Relaxed point defects in VCuS3 (C2221)

Each is one defect in a periodic cell, named by the atoms that it adds and removes. Nearby atoms may have rearranged, and its site needn't be the most stable one. Unless it was free, the lattice is the bulk crystal's, which may come from another functional.

One Cu vacancy (Cu11S36V12, net moment 0.9 μB), relaxed in r2SCAN:
59
Lattice="0 0 -10.7203 7.8246 8.1051 0 15.6493 0 -21.4407" pbc="T T T"
V 14.24 0.007 -29.503
Cu 14.092 0 -26.801
S 18.103 4.205 -25.609
S 15.567 1.296 -25.472
S 20.766 6.937 -25.286
Cu 16.966 5.428 -24.118
V 22.064 8.098 -24.099
S 13.181 1.266 -22.93
S 15.552 4.123 -22.778
S 18.115 6.634 -22.623
Cu 14.133 5.415 -21.437
V 16.892 5.426 -21.439
S 10.29 1.471 -20.258
S 18.116 4.217 -20.257
S 15.546 6.718 -20.095
S 15.573 1.373 -20.027
S 21.005 6.839 -19.951
S 12.982 4.211 -19.942
Cu 9.141 2.677 -18.763
V 14.202 5.419 -18.757
Cu 16.96 5.41 -18.758
S 12.942 1.168 -17.595
S 12.978 6.623 -17.566
S 7.722 1.384 -17.421
S 15.541 4.113 -17.419
S 10.279 3.9 -17.272
S 18.113 6.613 -17.265
V 9.06 2.692 -16.083
Cu 14.129 5.413 -16.076
V 16.885 5.413 -16.078
S 10.288 1.493 -14.896
S 10.29 6.884 -14.908
S 7.716 3.992 -14.742
S 15.546 6.721 -14.74
S 5.153 1.482 -14.595
S 12.995 4.199 -14.576
V 6.377 2.686 -13.404
Cu 9.135 2.695 -13.403
V 14.208 5.42 -13.396
S 5.157 3.894 -12.219
S 12.976 6.62 -12.207
S 7.721 1.387 -12.066
S 7.748 6.732 -12.134
S 2.322 1.216 -11.856
S 10.291 3.888 -11.904
V 1.032 0 -10.72
Cu 6.308 2.69 -10.724
V 9.068 2.679 -10.722
S 10.147 6.889 -9.585
S 7.728 3.982 -9.383
S 5.151 1.485 -9.233
Cu 1.332 0.053 -8.053
V 6.383 2.685 -8.045
S 5.17 3.906 -6.864
S 7.742 6.809 -6.689
S 2.465 1.221 -6.533
V 1.235 0 -5.36
Cu 6.305 2.692 -5.365
Cu 9.156 8.052 -2.667
